Relaxed point defects in NiMg3O4 (Pm-3m)

Each is one defect in a periodic cell, named by the atoms that it adds and removes. Nearby atoms may have rearranged, and its site needn't be the most stable one. Unless it was free, the lattice is the bulk crystal's, which may come from another functional.

One Ni vacancy (Mg36Ni11O48), relaxed in r2SCAN+U:
95
Lattice="-4.2009 8.4017 -4.2009 8.4017 4.2009 -4.2009 -21.0043 -16.8034 4.2009" pbc="T T T"
Mg -4.201 6.314 -6.257
O -2.102 6.303 -6.306
Mg -0.005 6.323 -6.298
Mg -2.115 8.404 -6.254
O 0.009 8.403 -6.322
Mg 2.107 8.407 -6.315
O 4.205 8.392 -6.29
O -12.589 -2.089 -4.203
O -10.455 0.001 -4.196
Ni -8.404 0.002 -4.18
O -6.35 -0.001 -4.198
O -8.406 2.076 -4.197
Mg -6.304 2.103 -4.209
O -4.198 2.085 -4.203
Mg -2.097 2.1 -4.195
O 0.002 2.086 -4.213
Mg 2.099 2.099 -4.193
Ni -8.389 4.212 -4.2
O -6.312 4.19 -4.205
Ni -4.2 4.186 -4.205
O -2.068 4.19 -4.211
Ni -0.004 4.21 -4.174
O 2.078 4.198 -4.209
Ni 4.189 4.198 -4.198
O 6.188 4.201 -4.2
O -4.198 6.185 -4.203
Mg -6.251 6.349 -4.202
O 0.009 6.279 -4.212
Mg 2.101 6.301 -4.201
Mg -2.15 6.351 -4.203
O 0.002 0.001 -2.362
Mg -16.801 -6.289 -2.15
O -8.403 0.002 -2.226
O -18.895 -6.299 -2.098
O -14.707 -6.298 -2.098
Mg -12.609 -6.297 -2.107
O -10.501 -6.299 -2.099
Mg -14.719 -4.201 -2.15
O -12.594 -4.203 -2.078
Mg -10.514 -4.203 -2.099
Mg -6.281 -4.207 -2.106
O -4.203 -4.192 -2.079
O -14.707 -2.107 -2.098
Mg -12.608 -2.106 -2.112
O -10.494 -2.103 -2.1
Mg -8.401 -2.101 -2.1
O -6.308 -2.098 -2.1
Mg -4.195 -2.096 -2.089
O -2.096 -2.094 -2.103
O -12.599 -0.01 -2.122
Mg -10.522 0.005 -2.095
Mg -6.288 0.002 -2.102
O -4.209 0.001 -2.123
Mg -2.084 0 -2.051
O -6.301 2.098 -2.102
Mg -4.194 2.095 -2.093
O -2.096 2.096 -2.103
Mg 0 2.087 -2.051
O 2.093 2.098 -2.103
Mg 4.201 2.1 -2.1
Mg -2.1 4.2 -2.1
O -8.4 -4.203 -1.975
O -16.804 -4.203 -1.839
Mg -14.653 -10.552 0.002
Mg -10.551 -10.55 0.001
O -16.811 -10.48 0.011
O -12.605 -10.385 0.002
O -22.991 -8.402 -0.001
Ni -20.992 -8.399 -0.003
O -18.881 -8.399 0.008
Ni -16.798 -8.411 -0.027
O -14.734 -8.391 0.01
Ni -12.603 -8.387 0.004
O -10.491 -8.391 0.005
Ni -8.414 -8.413 0
Mg -18.902 -6.3 -0.008
O -16.804 -6.288 0.013
Mg -14.706 -6.302 -0.006
O -12.604 -6.287 0.002
Mg -10.498 -6.304 0.008
O -8.396 -6.278 -0.004
Mg -6.301 -6.302 0
Ni -12.602 -4.201 0
O -10.452 -4.201 -0.003
Ni -8.398 -4.204 -0.021
O -6.348 -4.203 -0.005
O -4.214 -2.113 0.003
O -21.007 -12.593 2.09
Mg -18.909 -12.609 2.114
O -16.812 -12.604 2.121
Mg -14.688 -12.605 2.053
Mg -16.798 -10.525 2.097
O -14.701 -10.505 2.105
Mg -12.601 -10.516 2.057
Mg -10.502 -8.402 2.101
